Relaxed surfaces of Ba2GeN2 (P42/mbc)

Miller indices refer to the conventional cell with roughly a = 12.3 Å, c = 5.7 Å. A slab's termination, or an adsorbate's site, needn't be the most stable one. Unless it was free, the lattice is the bulk crystal's, which may come from another functional.

A (001) slab (32 Ba, 16 Ge and 32 N atoms), relaxed in r2SCAN:
80
Lattice="12.3835 0 0 0 12.3835 0 0 0 24.4685" pbc="T T F"
Ba 8.066 0.377 7.923
Ba 0.965 1.652 7.875
Ge 4.372 3.008 7.936
Ge 10.564 3.184 7.936
Ba 7.156 4.54 7.875
Ba 1.874 5.814 7.923
Ba 10.51 6.569 7.923
Ba 5.227 7.844 7.875
Ge 1.82 9.2 7.936
Ge 8.012 9.375 7.936
Ba 11.419 10.732 7.875
Ba 4.318 12.006 7.923
N 10.732 1.343 8.114
N 5.992 2.085 8.127
N 12.184 4.107 8.127
N 4.54 4.849 8.114
N 7.843 7.535 8.114
N 0.199 8.276 8.127
N 6.391 10.299 8.127
N 1.652 11.041 8.114
N 1.324 1.602 10.627
N 7.515 4.59 10.627
N 4.868 7.794 10.627
N 11.06 10.782 10.627
N 4.088 0.147 10.717
Ge 3.167 1.782 10.68
Ge 9.359 4.41 10.68
N 10.28 6.044 10.717
N 2.103 6.339 10.717
Ge 3.025 7.973 10.68
Ge 9.217 10.602 10.68
N 8.295 12.236 10.717
Ba 10.758 1.072 10.805
Ba 6.488 1.9 10.815
Ba 0.296 4.292 10.815
Ba 4.567 5.12 10.805
Ba 7.817 7.263 10.805
Ba 12.087 8.092 10.815
Ba 5.896 10.483 10.815
Ba 1.625 11.312 10.805
Ba 8.092 0.296 13.654
Ba 1.072 1.625 13.664
Ba 7.263 4.567 13.664
Ba 1.9 5.896 13.654
Ba 10.483 6.488 13.654
Ba 5.12 7.817 13.664
Ba 11.312 10.758 13.664
Ba 4.292 12.087 13.654
N 10.782 1.324 13.841
N 6.044 2.103 13.752
Ge 4.41 3.025 13.788
Ge 10.602 3.167 13.788
N 12.236 4.088 13.752
N 4.59 4.868 13.841
N 7.794 7.515 13.841
N 0.147 8.295 13.752
Ge 1.782 9.217 13.788
Ge 7.973 9.359 13.788
N 6.339 10.28 13.752
N 1.602 11.06 13.841
N 4.107 0.199 16.341
N 10.299 5.992 16.341
N 2.085 6.391 16.341
N 8.276 12.184 16.341
N 1.343 1.652 16.355
N 7.535 4.54 16.355
N 4.849 7.843 16.355
N 11.041 10.732 16.355
Ge 3.184 1.82 16.533
Ba 6.569 1.874 16.546
Ba 0.377 4.318 16.546
Ge 9.375 4.372 16.533
Ge 3.008 8.012 16.533
Ba 12.006 8.066 16.546
Ba 5.814 10.51 16.546
Ge 9.2 10.564 16.533
Ba 10.732 0.965 16.593
Ba 4.54 5.227 16.593
Ba 7.844 7.156 16.593
Ba 1.652 11.419 16.593

A (110) slab (32 Ba, 16 Ge and 32 N atoms), relaxed in r2SCAN:
80
Lattice="5.779 0 0 0 17.5129 0 0 0 31.5947" pbc="T T F"
Ge 2.889 9.777 7.966
Ge 0 16.493 7.966
Ba 0 2.958 8.093
Ba 2.889 5.798 8.093
N 2.889 11.549 8.581
Ba 0 12.046 8.647
Ba 2.889 14.224 8.647
N 0 14.72 8.581
N 2.889 3.157 8.676
N 0 5.599 8.676
N 0 0.238 9.363
Ba 2.889 0.554 9.377
Ba 0 8.203 9.377
N 2.889 8.519 9.363
Ge 2.889 3.55 10.507
Ge 0 5.207 10.507
Ba 2.889 10.626 11.071
Ba 0 15.643 11.071
N 0 10.94 11.163
N 2.889 15.329 11.163
N 2.889 2.026 11.572
N 0 6.731 11.572
Ba 0 1.897 11.836
Ba 2.889 6.86 11.836
Ge 0 12.321 12.403
Ge 2.889 13.949 12.403
Ba 0 9.175 13.26
Ba 2.889 17.095 13.26
N 2.889 8.95 13.543
N 0 17.319 13.543
Ba 2.889 3.256 14.243
Ba 0 5.501 14.243
N 0 11.764 14.198
N 2.889 14.506 14.198
N 0 2.797 14.471
N 2.889 5.96 14.471
Ba 2.889 11.561 14.696
Ba 0 14.708 14.696
Ge 0 0.983 14.97
Ge 2.889 7.773 14.97
Ge 2.889 0.983 16.624
Ge 0 7.773 16.624
Ba 0 11.561 16.898
Ba 2.889 14.708 16.898
N 2.889 2.797 17.124
N 0 5.96 17.124
Ba 0 3.256 17.352
Ba 2.889 5.501 17.352
N 2.889 11.764 17.396
N 0 14.506 17.396
N 0 8.95 18.052
N 2.889 17.319 18.052
Ba 2.889 9.175 18.334
Ba 0 17.095 18.334
Ge 2.889 12.321 19.192
Ge 0 13.949 19.192
Ba 2.889 1.897 19.758
Ba 0 6.86 19.758
N 0 2.026 20.023
N 2.889 6.731 20.023
N 2.889 10.94 20.432
N 0 15.329 20.432
Ba 0 10.626 20.524
Ba 2.889 15.643 20.524
Ge 0 3.55 21.088
Ge 2.889 5.207 21.088
N 2.889 0.238 22.232
Ba 0 0.554 22.218
Ba 2.889 8.203 22.218
N 0 8.519 22.232
N 0 3.157 22.919
N 2.889 5.599 22.919
Ba 2.889 12.046 22.948
Ba 0 14.224 22.948
N 0 11.549 23.014
N 2.889 14.72 23.014
Ba 2.889 2.958 23.502
Ba 0 5.798 23.502
Ge 0 9.777 23.629
Ge 2.889 16.493 23.629
